Relaxed structures from a DFT study of the reaction Si-F + H2 → Si-H + HF of one molecule with one Si-F bond in fluorosilicate glass (SiOF) with 7% F (modelled as Si36F8O68)

They can include metastable forms, forms that only their symmetry keeps from distorting, and reference structures, such as a clean host or a free molecule. Many lattices were held, and may come from another functional. Learned potentials proposed many of the starting structures, and made any amorphous part.

A cell of the film after the reaction, with the volatile product taken out (7 F, 1 H, 68 O and 36 Si atoms), relaxed in r2SCAN+rVV10:
112
Lattice="12.0532 0.0236 -0.2607 0.0233 12.0602 -0.1696 -0.2632 -0.1715 11.6149" pbc="T T T"
O 5.669 3.693 -0.117
Si 4.085 11.275 -0.033
O 10.865 2.573 0.15
O 3.168 7.314 0.122
O 8.931 0.824 0.488
O 11.093 8.432 0.496
O 5.58 11.043 0.568
O 7.092 7.112 0.688
O 3.498 2.571 0.969
Si 4.67 3.688 1.14
O 3.138 0.01 1.195
Si 9.862 1.906 1.246
O 4.004 5.124 1.311
Si 3.339 6.565 1.534
O 8.849 2.971 1.913
Si 2.928 1.413 1.954
Si 10.674 8.369 2.05
O 1.857 6.468 2.142
Si 7.856 7.004 2.108
Si 6.045 11.227 2.094
O 9.108 8.015 2.191
O 1.373 1.605 2.289
O 8.382 5.494 2.288
F 7.399 10.448 2.322
O 10.797 1.242 2.368
O 5.52 3.274 2.472
O 6.252 0.72 2.631
O 4.292 7.347 2.591
O 10.993 9.824 2.68
O 11.541 7.212 2.781
Si 8.882 4.159 3.004
O 4.867 10.598 2.988
Si 0.192 1.293 3.341
O 3.819 1.471 3.331
Si 5.389 1.906 3.338
O 6.821 7.318 3.307
Si 0.919 6.553 3.441
O 10.395 4.313 3.519
O 0.429 11.892 3.821
Si 5.307 7.319 3.852
Si 11.487 10.691 3.949
O 0.794 5.045 4.004
O 7.958 3.804 4.285
Si 11.75 4.047 4.334
O 2.696 9.78 4.308
O 0.172 2.488 4.437
Si 4.285 10.048 4.374
O 1.595 7.448 4.603
O 5.056 8.665 4.721
O 10.193 11.323 4.675
O 6.006 2.132 4.814
O 5.046 6.073 4.865
O 8.558 1.338 5.033
Si 7.517 2.563 5.205
Si 1.658 8.933 5.236
O 0.233 9.682 5.207
O 4.571 11.13 5.525
H 7.402 9.936 5.665
Si 9.563 0.361 5.841
O 11.544 4.399 5.902
F 11.334 6.99 6.091
Si 4.773 5.874 6.449
F 10.722 1.243 6.46
F 7.523 2.985 6.726
O 3.673 4.684 6.684
Si 11.868 5.686 6.819
O 2.138 8.845 6.772
O 8.827 11.677 6.871
Si 7.626 10.589 6.963
O 4.169 7.21 7.109
Si 4.748 11.16 7.126
O 6.138 5.512 7.217
O 1.4 5.863 7.325
O 6.311 11.428 7.437
Si 3.378 8.46 7.734
Si 2.517 4.797 7.807
O 4.368 9.739 7.798
O 3.785 0.279 7.858
O 1.731 3.428 8.142
O 8.021 9.457 8.059
O 11.147 5.519 8.23
O 8.51 5.499 8.261
Si 6.938 5.306 8.6
F 3.232 5.285 9.141
O 6.642 3.846 9.216
Si 9.842 5.486 9.165
O 2.899 8.103 9.23
Si 3.6 0.952 9.311
O 11.709 2.419 9.295
O 4.502 2.292 9.373
Si 1.228 2.693 9.497
O 2.052 1.32 9.607
Si 8.406 9.717 9.614
O 9.264 1.539 9.691
O 6.559 6.404 9.715
O 9.976 9.403 9.872
O 8.049 11.256 9.904
O 9.842 4.135 10.03
Si 5.847 2.793 10.127
Si 10.369 2.622 10.172
O 9.9 6.76 10.158
F 0.107 8.014 10.178
O 4.058 -0.12 10.409
O 6.755 1.496 10.446
Si 10.704 8.116 10.526
Si 8.158 0.712 10.558
O 7.588 8.725 10.572
F 1.549 3.665 10.712
Si 3.462 8.267 10.736
Si 6.522 7.551 10.839
O 5.067 8.208 10.766
O 3.049 9.73 11.284

A cell of the film with the gas or its products, at a minimum along the reaction's path (8 F, 2 H, 68 O and 36 Si atoms), relaxed in r2SCAN+rVV10:
114
Lattice="11.7977 -0.0413 0.3888 -0.0411 11.6705 -0.2597 0.3926 -0.262 12.277" pbc="T T T"
O 0.178 0.385 0.3
Si 7.207 6.93 0.257
Si 2.527 4.069 0.386
O 3.899 4.967 0.41
Si 5.687 9.463 0.401
H 9.156 9.321 0.544
O 2.911 2.537 0.781
O 9.677 4.227 0.9
O 6.259 8.051 0.9
O 4.199 9.6 0.967
H 8.709 9.647 1.04
O 6.612 10.635 0.996
Si 2.659 9.198 1.078
Si 6.463 0.556 1.166
O 9.53 0.925 1.236
O 4.881 0.842 1.267
O 8.139 6.346 1.42
O 1.863 10.57 1.385
Si 0.418 11.258 1.409
O 1.445 4.599 1.453
Si 3.938 1.974 1.889
Si 8.655 4.924 1.942
F 10.602 7.571 1.989
O 7.32 4.003 2.069
O 11.085 10.097 2.067
O 2.423 8.112 2.243
O 7.269 1.206 2.418
O 4.866 3.187 2.415
Si 8.866 1.165 2.67
F 0.381 0.638 2.856
Si 6.034 4.072 3.034
Si 10.74 8.809 2.967
Si 1.206 4.621 3.063
F 5.553 5.577 3.116
O 3.144 1.417 3.186
O 9.435 2.451 3.405
O 9.347 5.039 3.402
O 1.176 6.151 3.535
Si 1.56 7.709 3.538
F 9.207 -0.043 3.631
O 0.182 8.565 3.568
O 2.398 3.851 3.841
O 9.394 8.961 3.825
O 11.63 3.842 3.853
Si 10.048 3.757 4.12
Si 2.786 2.393 4.437
O 6.382 3.567 4.529
O 2.395 8.054 4.867
O 7.593 10.387 5.15
O 6.315 1.051 5.279
O 1.569 1.806 5.276
Si 8.786 9.314 5.274
O 4.086 2.527 5.393
Si 5.688 2.519 5.54
O 9.706 3.67 5.688
F 5.105 10.56 5.774
Si 6.483 11.331 5.818
F 8.183 7.986 5.885
O 0.287 11.374 5.884
O 9.921 9.837 6.289
Si 2.013 8.308 6.408
Si 0.735 1.225 6.509
O 0.471 8.793 6.51
F 6.006 2.973 7.019
O 2.993 9.441 6.991
Si 11.358 10.078 6.985
Si 9.867 2.941 7.121
O 11.238 2.098 7.15
O 2.192 6.934 7.238
O 8.652 1.917 7.417
O 6.88 -0.005 7.607
O 1.625 1.271 7.845
O 9.868 4.08 8.251
Si 3.686 9.952 8.348
Si 7.881 0.934 8.45
Si 1.661 6.082 8.497
O 5.192 9.373 8.542
O 11.161 10.444 8.548
O 3.75 -0.111 8.63
O 2.517 4.716 8.602
O 11.905 5.707 8.674
Si 2.722 1.073 8.988
O 8.929 -0.007 9.225
O 3.563 2.415 9.236
Si 10.464 5.226 9.206
O 9.474 6.505 9.151
O 7.056 7.645 9.3
O 7.039 1.746 9.562
O 2.793 9.404 9.601
Si 9.914 10.583 9.565
O 9.224 9.129 9.691
Si 3.299 3.917 9.759
Si 5.73 8.448 9.761
O 1.886 6.918 9.869
Si 8.593 7.655 9.858
O 4.72 4.624 10.115
O 4.471 7.512 10.242
F 1.946 0.696 10.316
Si 2.919 8.016 10.435
O 10.664 4.578 10.686
O 10.454 11.144 10.974
Si 7.293 2.154 11.101
O 2.392 3.859 11.128
O 6.118 9.348 11.059
O 8.661 3 11.169
O 8.576 7.302 11.429
O 11.086 2.069 11.635
Si 5.459 4.537 11.563
O 6.073 3.04 11.668
Si 10.144 3.399 11.66
O 6.654 5.58 11.789
O 7.409 0.836 12.027
O 2.545 8.27 11.974
Si 10.984 0.582 12.294

A cell of the film with the gas or its products, at a minimum along the reaction's path (8 F, 2 H, 68 O and 36 Si atoms), relaxed in r2SCAN+rVV10:
114
Lattice="11.7977 -0.0413 0.3888 -0.0411 11.6705 -0.2597 0.3926 -0.262 12.277" pbc="T T T"
Si 7.197 6.9 0.217
O 0.173 0.397 0.285
Si 2.561 4.061 0.293
O 3.945 4.941 0.326
Si 5.657 9.41 0.361
O 2.917 2.515 0.657
O 9.569 4.177 0.834
O 6.187 7.977 0.845
O 4.163 9.576 0.91
Si 2.636 9.126 0.999
O 6.597 10.563 0.976
Si 6.4 0.481 1.113
O 9.486 0.965 1.083
O 4.818 0.758 1.249
O 1.784 10.46 1.33
Si 0.337 11.139 1.319
O 1.49 4.605 1.363
O 8.085 6.308 1.41
Si 3.867 1.917 1.814
O 10.978 9.96 1.815
Si 8.581 4.87 1.911
F 10.544 7.429 1.956
O 7.234 3.974 2.065
O 2.426 8.01 2.141
O 7.222 1.178 2.326
O 4.796 3.107 2.384
Si 8.827 1.107 2.534
Si 10.718 8.731 2.833
F 0.196 0.38 2.87
Si 5.939 4.015 3.017
Si 1.176 4.595 2.958
H 9.101 11.562 3.049
O 2.971 1.389 3.059
F 5.429 5.51 3.105
O 9.396 2.36 3.344
O 9.302 4.953 3.359
Si 1.541 7.659 3.439
O 0.195 8.576 3.412
O 1.083 6.119 3.452
O 11.604 3.767 3.656
O 9.409 8.991 3.722
O 2.348 3.839 3.782
Si 10.044 3.669 4.036
Si 2.654 2.345 4.341
O 6.26 3.504 4.516
H 9.698 0.383 4.579
O 2.383 7.992 4.765
O 7.697 10.434 5.02
O 1.385 1.811 5.147
O 6.229 0.974 5.209
Si 8.808 9.277 5.191
O 3.96 2.385 5.297
F 9.86 0.624 5.481
Si 5.559 2.421 5.485
O 9.805 3.594 5.618
F 8.101 7.969 5.721
F 5.229 10.389 5.733
Si 6.532 11.28 5.741
O 0.292 11.333 5.888
O 9.956 9.667 6.242
Si 2.05 8.237 6.32
O 0.522 8.746 6.446
Si 0.688 1.209 6.463
O 3.067 9.343 6.895
Si 11.377 10.005 6.938
F 5.827 2.843 6.983
Si 9.877 2.942 7.096
O 2.212 6.852 7.136
O 11.232 2.081 7.287
O 8.593 2.021 7.429
O 6.961 -0.051 7.515
O 1.736 1.28 7.679
O 9.845 4.165 8.145
Si 3.724 9.887 8.259
Si 7.894 0.931 8.388
Si 1.702 6.008 8.41
O 3.769 -0.176 8.535
O 2.569 4.646 8.5
O 5.234 9.329 8.489
O 11.165 10.338 8.502
O 11.939 5.644 8.642
Si 2.747 1.018 8.881
O 8.999 0.032 9.139
O 3.589 2.339 9.219
Si 10.47 5.237 9.159
O 9.549 6.571 9.163
O 7.094 7.612 9.295
O 6.976 1.644 9.51
O 2.816 9.338 9.501
Si 9.932 10.591 9.508
Si 3.34 3.864 9.679
Si 5.756 8.413 9.719
O 9.175 9.182 9.704
O 1.939 6.844 9.778
Si 8.622 7.68 9.874
O 4.771 4.559 10.029
F 1.887 0.606 10.149
O 4.502 7.464 10.184
Si 2.946 7.959 10.347
O 10.595 4.563 10.634
O 10.521 11.17 10.887
Si 7.275 2.055 11.037
O 2.421 3.868 11.039
O 6.106 9.322 11.022
O 8.688 2.828 11.073
Si 5.506 4.493 11.481
O 8.593 7.349 11.456
O 11.162 2.104 11.587
O 6.111 2.998 11.626
Si 10.119 3.358 11.596
O 6.711 5.535 11.688
O 2.544 8.218 11.879
O 7.322 0.728 11.955
Si 11.016 0.609 12.214

A cell of the film after the reaction, with the volatile product taken out (7 F, 1 H, 68 O and 36 Si atoms), relaxed in r2SCAN+rVV10:
112
Lattice="11.7977 -0.0413 0.3888 -0.0411 11.6705 -0.2597 0.3926 -0.262 12.277" pbc="T T T"
O 0.179 0.349 0.218
Si 7.184 6.887 0.205
Si 2.534 4 0.289
O 3.895 4.917 0.317
Si 5.672 9.407 0.345
O 2.925 2.471 0.693
O 9.654 4.168 0.852
O 6.208 7.982 0.854
O 4.183 9.577 0.91
O 6.635 10.559 0.92
Si 2.651 9.135 0.984
Si 6.469 0.486 1.13
O 9.538 0.938 1.174
O 4.883 0.77 1.255
O 1.435 4.533 1.34
O 1.807 10.474 1.308
Si 0.366 11.166 1.3
O 8.099 6.271 1.365
Si 3.922 1.912 1.832
Si 8.615 4.848 1.886
F 10.5 7.489 1.939
O 10.998 10.009 1.866
O 7.281 3.927 2.011
O 2.415 8.023 2.126
O 7.277 1.118 2.381
O 4.827 3.136 2.368
Si 8.885 1.023 2.649
F 0.292 0.479 2.801
Si 10.703 8.765 2.85
Si 1.156 4.569 2.942
Si 5.993 4.033 2.969
F 5.518 5.542 3.004
O 3.084 1.385 3.117
H 9.17 11.512 3.17
O 9.402 2.319 3.443
O 9.296 4.941 3.352
O 1.081 6.106 3.397
Si 1.527 7.648 3.414
O 0.176 8.556 3.42
O 11.592 3.761 3.713
O 9.392 9.011 3.741
O 2.349 3.832 3.752
Si 10.023 3.667 4.062
Si 2.72 2.374 4.358
O 6.309 3.575 4.486
O 2.359 7.963 4.752
O 7.729 10.564 5.042
O 6.229 1.062 5.235
O 1.485 1.799 5.185
Si 8.783 9.354 5.191
O 4.005 2.52 5.332
Si 5.606 2.53 5.493
O 9.748 3.653 5.647
F 5.223 10.438 5.647
F 8.02 8.084 5.736
Si 6.508 11.35 5.737
O 0.23 11.355 5.813
Si 2.033 8.235 6.303
O 9.932 9.723 6.251
Si 0.699 1.2 6.443
O 0.515 8.779 6.438
O 3.074 9.33 6.857
Si 11.365 10.032 6.93
F 5.917 2.983 6.974
Si 9.852 2.927 7.084
O 2.178 6.857 7.134
O 11.213 2.068 7.159
O 8.617 1.915 7.351
O 6.865 -0.022 7.54
O 1.641 1.218 7.741
O 9.827 4.067 8.215
Si 3.718 9.877 8.226
Si 7.874 0.91 8.386
Si 1.666 6.01 8.405
O 3.756 -0.185 8.487
O 2.53 4.648 8.508
O 5.227 9.326 8.466
O 11.172 10.389 8.495
O 11.907 5.632 8.607
Si 2.742 1.002 8.877
O 8.948 -0.033 9.122
O 3.582 2.342 9.135
Si 10.463 5.193 9.17
O 9.506 6.496 9.152
O 7.079 7.596 9.257
O 7.033 1.691 9.518
O 2.801 9.331 9.463
Si 9.916 10.561 9.5
O 9.211 9.118 9.644
Si 3.316 3.844 9.662
Si 5.741 8.393 9.69
O 1.896 6.852 9.773
Si 8.605 7.64 9.842
O 4.735 4.553 10.024
O 4.478 7.446 10.132
F 1.974 0.606 10.204
Si 2.93 7.957 10.321
O 10.658 4.547 10.648
O 10.436 11.133 10.909
O 2.408 3.778 11.028
O 6.092 9.286 11.002
Si 7.294 2.097 11.056
O 8.669 2.934 11.108
O 8.565 7.33 11.426
Si 5.465 4.489 11.479
O 11.111 2.046 11.566
O 6.082 2.998 11.616
Si 10.144 3.354 11.609
O 6.656 5.544 11.691
O 2.567 8.23 11.858
O 7.392 0.782 11.984
Si 10.979 0.565 12.231

A cell of the film with the gas or its products, at a minimum along the reaction's path (8 F, 2 H, 68 O and 36 Si atoms), relaxed in r2SCAN+rVV10:
114
Lattice="11.9523 0.2526 0.0195 0.2552 12.1574 0.1109 0.0205 0.1107 12.0461" pbc="T T T"
Si 3.625 1.278 0.141
O 8.905 10.183 0.169
F 4.419 6.953 0.383
O 1.08 8.827 0.638
O 7.951 6.314 0.942
Si 7.47 10.091 0.92
O 9.413 1.051 0.99
O 10.57 8.306 1.106
O 3.877 10.473 1.058
O 3.468 0.819 1.695
O 7.441 8.722 1.763
Si 11.932 8.852 1.817
O 7.257 11.3 1.971
Si 7.622 7.201 2.252
Si 3.426 11.452 2.282
Si 9.81 1.105 2.548
O 11.53 10.275 2.485
O 11.368 0.728 2.736
O 1.878 11.242 2.66
O 6.225 6.737 2.931
O 0.622 7.624 2.905
O 9.535 2.573 3.157
F 3.55 4.404 3.213
Si 0.37 11.229 3.202
O 8.795 7.087 3.356
Si 7.714 11.546 3.499
O 9.183 12.199 3.508
O 4.275 11.1 3.601
F 6.424 0.39 4.034
O 4.444 8.504 3.976
Si 5.483 7.285 4.26
O 7.731 10.175 4.347
O 11.096 6.286 4.365
Si 0.246 7.201 4.417
O 9.043 4.736 4.504
H 2.608 1.425 4.619
Si 9.116 3.143 4.602
Si 9.494 6.266 4.552
H 1.869 1.512 4.677
Si 4.054 4.579 4.696
Si 4.263 9.942 4.717
O 0.255 10.999 4.799
O 4.692 6.044 4.904
O 7.641 2.636 5.021
O 5.129 3.422 4.995
O 1.528 6.654 5.223
O 11.566 8.715 5.215
O 6.615 7.913 5.254
Si 6.934 9.475 5.579
O 2.904 9.952 5.573
O 10.155 2.641 5.727
O 2.815 4.437 5.718
O 5.497 10.207 5.734
Si 6.453 3.273 5.888
Si 11.706 10.167 5.906
O 9.149 6.927 5.983
F 6.895 4.727 6.371
Si 1.878 5.57 6.369
O 10.261 10.567 6.506
O 0.069 1.02 6.886
O 7.784 9.66 6.917
O 0.563 4.901 6.999
O 0.828 9.842 7.103
Si 2.407 10.219 7.085
Si 10.641 2.09 7.156
O 6.185 2.403 7.205
F 2.657 6.329 7.519
O 2.556 11.79 7.463
Si 9.266 6.994 7.584
Si 9.236 9.911 7.576
F 2.273 2.188 7.67
Si 1.394 0.88 7.801
O 9.527 1.154 7.849
O 9.787 8.459 8.04
O 10.954 3.338 8.144
O 10.259 5.874 8.147
O 3.276 9.328 8.109
Si 11.487 4.852 8.22
F 7.83 6.767 8.203
Si 6.591 2.321 8.756
O 9.059 10.914 8.819
Si 8.738 0.338 9.011
O 7.189 0.839 9.047
O 7.778 3.383 9.148
O 0.892 0.741 9.315
F 0.269 4.783 9.584
O 5.3 2.713 9.655
Si 3.308 8.97 9.684
O 4.059 7.56 9.929
O 1.756 8.953 10.159
O 9.413 0.573 10.453
O 4.087 10.133 10.493
O 8.566 5.449 10.628
Si 8.143 3.902 10.652
O 4.719 5.114 10.727
Si 0.887 0.633 10.918
O 6.503 7.096 10.889
O 11.17 9.646 10.916
Si 5.255 3.613 11.015
Si 4.939 6.697 10.967
O 9.028 7.96 11.064
O 9.377 3.079 11.259
Si 0.797 9.637 11.254
O 4.584 0.289 11.43
Si 8.006 6.748 11.391
O 1.105 11.218 11.403
O 2.183 1.369 11.509
O 11.55 1.633 11.542
Si 9.943 1.605 11.571
O 6.794 3.706 11.555
Si 9.93 9.08 11.804
Si 4.783 10.836 11.756
O 6.281 10.249 11.903
O 4.306 2.854 12.074

A cell of the film with the gas or its products, at a minimum along the reaction's path (8 F, 2 H, 68 O and 36 Si atoms), relaxed in r2SCAN+rVV10:
114
Lattice="11.9523 0.2526 0.0195 0.2552 12.1574 0.1109 0.0205 0.1107 12.0461" pbc="T T T"
O 4.183 2.759 0.059
Si 3.56 1.283 0.207
O 8.819 10.172 0.208
F 4.353 6.941 0.421
O 1.004 8.824 0.675
O 9.35 1.043 1.031
O 7.883 6.291 0.974
Si 7.385 10.071 0.958
O 3.788 10.484 1.099
O 10.495 8.311 1.154
O 3.443 0.827 1.77
O 7.36 8.695 1.79
Si 11.861 8.853 1.86
O 7.172 11.267 2.025
F 6.402 2.24 2.208
Si 7.548 7.175 2.283
Si 3.361 11.458 2.335
O 11.473 10.278 2.529
Si 9.728 1.109 2.591
O 1.811 11.279 2.719
O 11.285 0.728 2.788
O 0.551 7.621 2.945
H 6.057 1.872 2.999
O 6.151 6.71 2.961
O 9.468 2.571 3.212
H 3.56 4.375 3.233
Si 0.298 11.237 3.251
O 8.718 7.069 3.39
Si 7.651 11.511 3.541
O 9.1 12.196 3.549
O 4.208 11.076 3.648
O 4.374 8.477 4.01
F 6.342 0.349 4.094
Si 5.407 7.251 4.294
O 11.024 6.282 4.4
O 7.671 10.15 4.397
Si 0.178 7.194 4.457
Si 3.979 4.536 4.626
O 8.971 4.73 4.57
Si 9.422 6.261 4.593
Si 9.046 3.136 4.657
Si 4.192 9.911 4.757
O 4.612 6.007 4.92
O 12.135 11.249 4.866
O 5.069 3.387 4.987
O 7.572 2.622 5.082
O 1.46 6.638 5.254
O 6.542 7.881 5.288
O 11.504 8.71 5.258
O 2.724 4.383 5.65
Si 6.864 9.439 5.621
O 2.832 9.924 5.611
O 10.088 2.633 5.781
O 5.429 10.175 5.772
Si 6.369 3.275 5.924
O 9.085 6.941 6.017
Si 11.634 10.161 5.951
F 6.797 4.735 6.394
Si 1.833 5.516 6.359
O 10.186 10.555 6.548
O 11.944 1.251 6.976
O 0.521 4.859 7.014
O 7.712 9.625 6.959
O 0.756 9.841 7.148
Si 2.336 10.212 7.12
Si 10.57 2.082 7.211
O 6.083 2.413 7.242
F 2.652 6.239 7.504
O 2.492 11.786 7.477
Si 9.215 6.987 7.619
Si 9.161 9.897 7.619
F 2.212 2.186 7.657
Si 1.342 0.878 7.836
O 9.449 1.153 7.901
O 9.722 8.452 8.091
O 10.894 3.331 8.195
Si 11.446 4.84 8.242
O 10.227 5.874 8.158
F 7.785 6.736 8.242
O 3.203 9.328 8.15
Si 6.5 2.318 8.79
O 8.97 10.909 8.853
Si 8.646 0.333 9.051
O 7.097 0.832 9.068
O 7.694 3.375 9.178
O 0.905 0.76 9.369
F 0.233 4.787 9.601
O 5.212 2.706 9.694
Si 3.232 8.975 9.726
O 3.991 7.571 9.972
O 1.68 8.946 10.198
O 9.308 0.558 10.499
O 4 10.146 10.534
Si 8.061 3.897 10.682
O 8.505 5.439 10.653
O 4.625 5.114 10.751
O 6.435 7.078 10.922
Si 0.821 0.63 10.968
Si 5.168 3.616 11.05
Si 4.867 6.692 11
O 11.09 9.635 10.955
O 8.957 7.949 11.108
O 9.286 3.067 11.294
Si 0.717 9.631 11.29
Si 7.938 6.731 11.425
O 1.017 11.211 11.431
O 4.507 0.297 11.478
O 11.463 1.627 11.546
O 2.093 1.347 11.63
Si 9.855 1.595 11.605
O 6.706 3.73 11.576
Si 9.851 9.073 11.848
Si 4.699 10.844 11.799
O 6.192 10.243 11.947

A cell of the film after the reaction, with the volatile product taken out (7 F, 1 H, 68 O and 36 Si atoms), relaxed in r2SCAN+rVV10:
112
Lattice="11.9523 0.2526 0.0195 0.2552 12.1574 0.1109 0.0205 0.1107 12.0461" pbc="T T T"
O 4.205 2.738 0.064
Si 3.552 1.269 0.185
O 8.827 10.173 0.212
F 4.342 6.932 0.421
O 1.008 8.818 0.675
O 9.342 1.043 1.027
O 7.877 6.301 0.981
Si 7.392 10.078 0.963
O 3.8 10.471 1.103
O 10.499 8.303 1.151
O 3.413 0.817 1.744
O 7.366 8.707 1.802
Si 11.863 8.847 1.859
O 7.176 11.286 2.015
Si 7.549 7.186 2.293
Si 3.362 11.451 2.33
O 11.47 10.272 2.524
Si 9.735 1.094 2.586
O 1.812 11.258 2.711
O 11.295 0.724 2.776
O 0.554 7.617 2.945
O 6.154 6.719 2.971
O 9.451 2.558 3.197
Si 0.301 11.229 3.245
H 3.537 4.4 3.265
O 8.723 7.074 3.395
Si 7.642 11.53 3.541
O 9.114 12.177 3.539
O 4.207 11.09 3.648
O 4.382 8.493 4.007
F 6.36 0.38 4.08
Si 5.408 7.265 4.302
O 11.028 6.279 4.402
O 7.657 10.16 4.388
O 8.98 4.724 4.545
Si 0.176 7.197 4.459
Si 9.044 3.131 4.647
Si 9.426 6.256 4.591
Si 3.971 4.557 4.654
Si 4.195 9.925 4.757
O 4.606 6.03 4.935
O 12.137 11.248 4.86
O 5.06 3.415 5.011
O 7.573 2.628 5.074
O 11.49 8.714 5.248
O 1.457 6.656 5.268
O 6.544 7.894 5.294
Si 6.862 9.455 5.62
O 2.832 9.927 5.608
O 2.723 4.408 5.687
O 10.093 2.626 5.762
O 5.425 10.187 5.779
Si 6.371 3.274 5.918
Si 11.633 10.162 5.945
O 9.083 6.918 6.022
F 6.818 4.727 6.4
Si 1.824 5.541 6.382
O 10.189 10.562 6.546
O 11.95 1.253 6.953
O 0.508 4.885 7.029
O 7.715 9.639 6.956
O 0.756 9.832 7.141
Si 2.336 10.205 7.119
Si 10.574 2.079 7.194
O 6.095 2.408 7.238
F 2.631 6.272 7.531
O 2.487 11.778 7.485
Si 9.207 6.984 7.623
Si 9.165 9.9 7.615
F 2.21 2.175 7.685
Si 1.332 0.868 7.834
O 9.455 1.149 7.89
O 9.723 8.451 8.079
O 3.203 9.319 8.149
O 10.891 3.329 8.179
O 10.207 5.867 8.18
F 7.775 6.752 8.248
Si 11.432 4.84 8.25
Si 6.508 2.316 8.784
O 8.981 10.907 8.854
Si 8.657 0.332 9.044
O 7.108 0.833 9.069
O 7.694 3.379 9.182
O 0.856 0.738 9.356
F 0.215 4.768 9.616
O 5.218 2.702 9.688
Si 3.232 8.962 9.723
O 3.984 7.553 9.969
O 1.679 8.94 10.196
O 9.322 0.562 10.491
O 4.006 10.124 10.537
Si 8.065 3.894 10.685
O 8.491 5.439 10.665
O 4.639 5.104 10.759
O 6.429 7.084 10.928
Si 0.816 0.623 10.957
Si 5.176 3.603 11.046
Si 4.865 6.686 11.002
O 11.094 9.637 10.958
O 8.955 7.95 11.109
O 9.297 3.068 11.292
Si 0.722 9.627 11.291
Si 7.932 6.737 11.431
O 1.031 11.207 11.436
O 4.506 0.281 11.468
O 2.101 1.359 11.575
Si 9.862 1.594 11.604
O 11.47 1.62 11.562
O 6.713 3.702 11.588
Si 9.854 9.073 11.849
Si 4.705 10.827 11.798
O 6.202 10.238 11.945

A cell of the film after the reaction, with the volatile product taken out (7 F, 1 H, 68 O and 36 Si atoms), relaxed in r2SCAN+rVV10:
112
Lattice="11.9523 0.2526 0.0195 0.2552 12.1574 0.1109 0.0205 0.1107 12.0461" pbc="T T T"
O 4.203 2.733 0.056
Si 3.547 1.264 0.167
O 8.839 10.169 0.213
F 4.336 6.916 0.416
O 1.012 8.792 0.676
O 9.341 1.048 1.031
O 7.882 6.299 0.982
Si 7.401 10.079 0.958
O 10.5 8.284 1.145
O 3.814 10.462 1.096
O 3.388 0.811 1.723
O 7.366 8.706 1.795
Si 11.864 8.826 1.857
O 7.187 11.285 2.012
Si 7.553 7.188 2.291
Si 3.36 11.442 2.317
O 11.469 10.253 2.519
Si 9.744 1.09 2.589
O 1.813 11.229 2.7
O 11.303 0.708 2.763
O 0.551 7.598 2.946
O 6.159 6.721 2.972
O 9.474 2.552 3.209
Si 0.303 11.211 3.235
H 3.512 4.396 3.279
O 8.729 7.084 3.394
Si 7.649 11.527 3.539
O 9.121 12.175 3.542
O 4.207 11.098 3.639
O 4.387 8.502 3.997
F 6.366 0.375 4.078
Si 5.408 7.27 4.298
O 11.025 6.269 4.412
O 7.664 10.155 4.384
O 8.966 4.727 4.527
Si 0.176 7.185 4.462
Si 9.048 3.136 4.648
Si 9.421 6.256 4.589
Si 3.967 4.56 4.66
Si 4.199 9.933 4.748
O 4.599 6.037 4.927
O 12.138 11.238 4.851
O 5.065 3.421 5.004
O 7.576 2.625 5.069
O 11.493 8.704 5.249
O 1.458 6.645 5.269
O 6.54 7.897 5.297
Si 6.864 9.458 5.617
O 2.839 9.929 5.603
O 2.735 4.408 5.712
O 10.09 2.657 5.781
O 5.43 10.197 5.769
Si 6.374 3.275 5.912
Si 11.636 10.155 5.94
O 9.074 6.914 6.02
F 6.823 4.727 6.395
Si 1.83 5.544 6.396
O 10.191 10.557 6.539
O 11.958 1.271 6.942
O 0.517 4.89 7.049
O 7.715 9.644 6.954
O 0.76 9.831 7.135
Si 2.34 10.206 7.113
Si 10.581 2.091 7.202
O 6.097 2.409 7.232
F 2.634 6.29 7.536
O 2.489 11.78 7.476
Si 9.202 6.982 7.62
Si 9.167 9.899 7.61
F 2.204 2.168 7.749
Si 1.325 0.858 7.842
O 9.47 1.151 7.894
O 9.722 8.449 8.074
O 3.207 9.32 8.144
O 10.905 3.33 8.199
O 10.201 5.864 8.175
F 7.77 6.753 8.249
Si 11.433 4.847 8.264
Si 6.514 2.312 8.778
O 8.992 10.906 8.851
Si 8.666 0.331 9.043
O 7.116 0.829 9.057
O 7.699 3.374 9.179
O 0.816 0.678 9.35
F 0.203 4.792 9.633
O 5.223 2.691 9.684
Si 3.238 8.961 9.719
O 3.986 7.549 9.965
O 1.687 8.945 10.196
O 9.319 0.559 10.495
O 4.02 10.12 10.529
Si 8.067 3.888 10.684
O 4.644 5.096 10.747
O 8.49 5.435 10.665
O 6.428 7.079 10.932
Si 0.809 0.604 10.955
Si 5.179 3.595 11.04
Si 4.864 6.678 10.998
O 11.102 9.627 10.959
O 8.953 7.947 11.104
O 9.301 3.067 11.292
Si 0.728 9.616 11.298
Si 7.932 6.734 11.431
O 4.512 0.278 11.461
O 2.105 1.353 11.533
O 1.034 11.196 11.468
Si 9.863 1.591 11.606
O 11.471 1.611 11.566
O 6.715 3.693 11.586
Si 9.859 9.063 11.846
Si 4.717 10.824 11.791
O 6.216 10.242 11.936
